Relaxed crystal structures

Ti2TaW2C5 (R-3m), relaxed in r2SCAN:
{"group": "R-3m", "cell": {"a": 3.043, "c": 38.722}, "sites": [["Ta", "3a", 0, 0, 0], ["W", "6c", 0, 0, 0.4014], ["Ti", "6c", 0, 0, 0.1344], ["C", "6c", 0, 0, 0.2992], ["C", "6c", 0, 0, 0.2322], ["C", "3b", 0, 0, 0.5]]}

Ti2TaW2C5 (R-3m), relaxed in r2SCAN:
{"group": "R-3m", "cell": {"a": 3.001, "c": 40.967}, "sites": [["Ta", "3a", 0, 0, 0], ["W", "6c", 0, 0, 0.0694], ["Ti", "6c", 0, 0, 0.1365], ["C", "6c", 0, 0, 0.2981], ["C", "6c", 0, 0, 0.2316], ["C", "3b", 0, 0, 0.5]]}

Ti2TaW2C5 (P63/mmc), relaxed in r2SCAN:
{"group": "P6_3/mmc", "cell": {"a": 3.03, "c": 26.094}, "sites": [["Ta", "2a", 0, 0, 0], ["Ti", "4f", "2/3", "1/3", 0.099], ["W", "4f", "1/3", "2/3", 0.1964], ["C", "4f", "1/3", "2/3", 0.0507], ["C", "4e", 0, 0, 0.1477], ["C", "2b", 0, 0, 0.25]]}

Ti2TaW2C5 (P63/mmc), relaxed in r2SCAN:
{"group": "P6_3/mmc", "cell": {"a": 3.003, "c": 26.688}, "sites": [["Ta", "2b", 0, 0, 0.25], ["Ti", "4f", "1/3", "2/3", 0.0474], ["W", "4e", 0, 0, 0.1427], ["C", "2a", 0, 0, 0], ["C", "4f", "2/3", "1/3", 0.095], ["C", "4f", "2/3", "1/3", 0.1948]]}

ScTaW2C4 (P63mc), relaxed in r2SCAN:
{"group": "P6_3mc", "cell": {"a": 3.062, "c": 21.521}, "sites": [["Ta", "2b", "1/3", "2/3", 0.0571], ["Sc", "2b", "1/3", "2/3", 0.4308], ["W", "2a", 0, 0, 0.1792], ["W", "2a", 0, 0, 0.3092], ["C", "2a", 0, 0, 0.0005], ["C", "2b", "2/3", "1/3", 0.1198], ["C", "2b", "2/3", "1/3", 0.2429], ["C", "2b", "2/3", "1/3", 0.3668]]}

ScTaW2C4 (P63mc), relaxed in PBEsol:
{"group": "P6_3mc", "cell": {"a": 3.046, "c": 21.394}, "sites": [["Ta", "2b", "1/3", "2/3", 0.0571], ["Sc", "2b", "1/3", "2/3", 0.4312], ["W", "2a", 0, 0, 0.1791], ["W", "2a", 0, 0, 0.3096], ["C", "2a", 0, 0, -0.0001], ["C", "2b", "2/3", "1/3", 0.1201], ["C", "2b", "2/3", "1/3", 0.2433], ["C", "2b", "2/3", "1/3", 0.3669]]}

ScTaW2C4 (Pmmn), relaxed in r2SCAN:
{"group": "Pmmn", "origin": 2, "cell": {"a": 3.063, "b": 21.377, "c": 5.316}, "sites": [["Ta", "4e", 0.25, 0.0631, 0.082], ["Sc", "4e", 0.25, 0.9379, 0.4185], ["W", "4e", 0.25, 0.1842, 0.7462], ["W", "4e", 0.25, 0.815, 0.7531], ["C", "4e", 0.25, 0.998, 0.7641], ["C", "4e", 0.25, 0.1262, 0.4095], ["C", "4e", 0.25, 0.8746, 0.0834], ["C", "2a", 0.25, 0.25, 0.4142], ["C", "2b", 0.25, 0.75, 0.0871]]}

ScTaW2C4 (Pnma), relaxed in r2SCAN:
{"group": "Pnma", "cell": {"a": 21.373, "b": 3.063, "c": 5.317}, "sites": [["Ta", "4c", 0.0632, 0.25, 0.0817], ["Sc", "4c", 0.938, 0.25, 0.4188], ["W", "4c", 0.1838, 0.25, 0.7462], ["W", "4c", 0.8146, 0.25, 0.7535], ["C", "4c", 0.998, 0.25, 0.764], ["C", "4c", 0.1263, 0.25, 0.4092], ["C", "4c", 0.8747, 0.25, 0.0836], ["C", "4c", 0.2502, 0.25, 0.4135]]}

ScTaW2C4 (Pnnm), relaxed in r2SCAN:
{"group": "Pnnm", "cell": {"a": 21.382, "b": 5.297, "c": 3.064}, "sites": [["Ta", "4g", 0.0615, 0.327, 0], ["Sc", "4g", 0.4364, 0.331, 0], ["W", "4g", 0.1838, -0.002, 0], ["W", "4g", 0.3146, -0.0031, 0], ["C", "2a", 0, 0, 0], ["C", "2d", 0, 0.5, 0.5], ["C", "4g", 0.1265, 0.6572, 0], ["C", "4g", 0.3748, 0.669, 0], ["C", "4g", 0.2501, 0.6649, 0]]}

ScTaW2C4 (R-3m), relaxed in r2SCAN:
{"group": "R-3m", "cell": {"a": 3.125, "c": 30.985}, "sites": [["Sc", "3a", 0, 0, 0], ["Ta", "3b", 0, 0, 0.5], ["W", "6c", 0, 0, 0.2484], ["C", "6c", 0, 0, 0.379], ["C", "6c", 0, 0, 0.1253]]}
